Relaxed surfaces of TaMnRu2 (Fm-3m)

Miller indices refer to the conventional cell with roughly a = 6.2 Å. A slab's termination, or an adsorbate's site, needn't be the most stable one. Unless it was free, the lattice is the bulk crystal's, which may come from another functional.

A (110) slab with H added as an adsorbate (1 H, 8 Mn, 16 Ru and 8 Ta atoms), relaxed in r2SCAN with the first 16 atoms held:
33
Lattice="7.5415 0 0 -2.5446 7.1481 0 0 0 21.471" pbc="T T F"
Mn 5.02 1.787 6.053
Mn -0.023 5.361 6.053
Ta 0 0 6.327
Ru 2.528 0.863 6.291
Ru -0.03 2.711 6.291
Ta 2.498 3.574 6.327
Ru 5.027 4.437 6.291
Ru 2.469 6.285 6.291
Ta 3.771 0 8.377
Ru 6.279 0.899 8.387
Mn 1.249 1.787 8.372
Ru 3.761 2.675 8.387
Ta -1.272 3.574 8.377
Ru 1.236 4.473 8.387
Mn 3.748 5.361 8.372
Ru -1.282 6.249 8.387
Ta 0 0 10.599
Ru 2.51 0.899 10.593
Mn 5.021 1.785 10.587
Ru -0.011 2.678 10.59
Ta 2.498 3.574 10.591
Ru 5.007 4.47 10.59
Mn -0.025 5.363 10.587
Ru 2.486 6.25 10.593
Ta 3.77 0 12.657
Ru 6.289 0.884 12.668
Ru 3.726 2.708 12.704
Ta -1.272 3.574 12.656
Ru 1.27 4.441 12.704
Ru -1.293 6.264 12.668
Mn 1.238 1.768 12.956
Mn 3.758 5.381 12.955
H 2.497 3.574 13.753

A (110) slab with H added as an adsorbate (1 H, 8 Mn, 16 Ru and 8 Ta atoms), relaxed in r2SCAN with the first 16 atoms held:
33
Lattice="7.5415 0 0 -2.5446 7.1481 0 0 0 21.471" pbc="T T F"
Mn 5.02 1.787 6.053
Mn -0.023 5.361 6.053
Ta 0 0 6.327
Ru 2.528 0.863 6.291
Ru -0.03 2.711 6.291
Ta 2.498 3.574 6.327
Ru 5.027 4.437 6.291
Ru 2.469 6.285 6.291
Ta 3.771 0 8.377
Ru 6.279 0.899 8.387
Mn 1.249 1.787 8.372
Ru 3.761 2.675 8.387
Ta -1.272 3.574 8.377
Ru 1.236 4.473 8.387
Mn 3.748 5.361 8.372
Ru -1.282 6.249 8.387
Ta 0.001 0.003 10.588
Ru 2.519 0.898 10.587
Mn 5.024 1.794 10.592
Ru -0.002 2.677 10.587
Ta 2.504 3.57 10.599
Ru 5.007 4.476 10.588
Mn -0.029 5.366 10.591
Ru 2.48 6.255 10.595
Ta 3.796 0.011 12.666
Ru 6.31 0.89 12.673
Ru 3.744 2.7 12.685
Ta 6.26 3.586 12.656
Ru 1.215 4.443 12.685
Ru -1.33 6.278 12.665
Mn 1.265 1.788 12.912
Mn 3.752 5.359 12.949
H 1.936 5.51 13.864

A (110) slab with CO added as an adsorbate (1 C, 8 Mn, 1 O, 16 Ru and 8 Ta atoms), relaxed in r2SCAN with the first 16 atoms held:
34
Lattice="7.5415 0 0 -2.5446 7.1481 0 0 0 21.471" pbc="T T F"
Mn 5.02 1.787 6.053
Mn -0.023 5.361 6.053
Ta 0 0 6.327
Ru 2.528 0.863 6.291
Ru -0.03 2.711 6.291
Ta 2.498 3.574 6.327
Ru 5.027 4.437 6.291
Ru 2.469 6.285 6.291
Ta 3.771 0 8.377
Ru 6.279 0.899 8.387
Mn 1.249 1.787 8.372
Ru 3.761 2.675 8.387
Ta -1.272 3.574 8.377
Ru 1.236 4.473 8.387
Mn 3.748 5.361 8.372
Ru -1.282 6.249 8.387
Ta 7.52 0.014 10.585
Ru 2.492 0.877 10.597
Mn 5.014 1.789 10.595
Ru -0.018 2.679 10.593
Ta 2.503 3.567 10.591
Ru 5.023 4.491 10.606
Mn -0.011 5.349 10.578
Ru 2.478 6.251 10.589
Ru 6.292 0.863 12.676
Ru 3.74 2.69 12.669
Ta 6.274 3.556 12.667
Ru 1.289 4.416 12.662
Ta 1.241 7.137 12.659
Ru -1.248 6.223 12.808
Mn 1.245 1.776 12.928
Mn 3.749 5.352 12.931
C -1.448 6.35 14.669
O -1.561 6.423 15.817

A (110) slab (8 Mn, 16 Ru and 8 Ta atoms), relaxed in r2SCAN with the first 16 atoms held:
32
Lattice="7.5415 0 0 -2.5446 7.1481 0 0 0 21.471" pbc="T T F"
Mn 5.02 1.787 6.053
Mn -0.023 5.361 6.053
Ta 0 0 6.327
Ru 2.528 0.863 6.291
Ru -0.03 2.711 6.291
Ta 2.498 3.574 6.327
Ru 5.027 4.437 6.291
Ru 2.469 6.285 6.291
Ta 3.771 0 8.377
Ru 6.279 0.899 8.387
Mn 1.249 1.787 8.372
Ru 3.761 2.675 8.387
Ta -1.272 3.574 8.377
Ru 1.236 4.473 8.387
Mn 3.748 5.361 8.372
Ru -1.282 6.249 8.387
Ta -0.001 0 10.595
Ru 2.509 0.897 10.587
Mn 5.019 1.788 10.598
Ru -0.011 2.676 10.587
Ta 2.498 3.573 10.593
Ru 5.008 4.472 10.586
Mn -0.024 5.361 10.597
Ru 2.487 6.25 10.587
Ta 3.768 -0.001 12.647
Ta 6.266 3.574 12.648
Ru 6.299 0.867 12.681
Ru 3.737 2.708 12.681
Ru 1.26 4.439 12.68
Ru -1.304 6.281 12.681
Mn 1.246 1.786 12.928
Mn 3.747 5.362 12.929
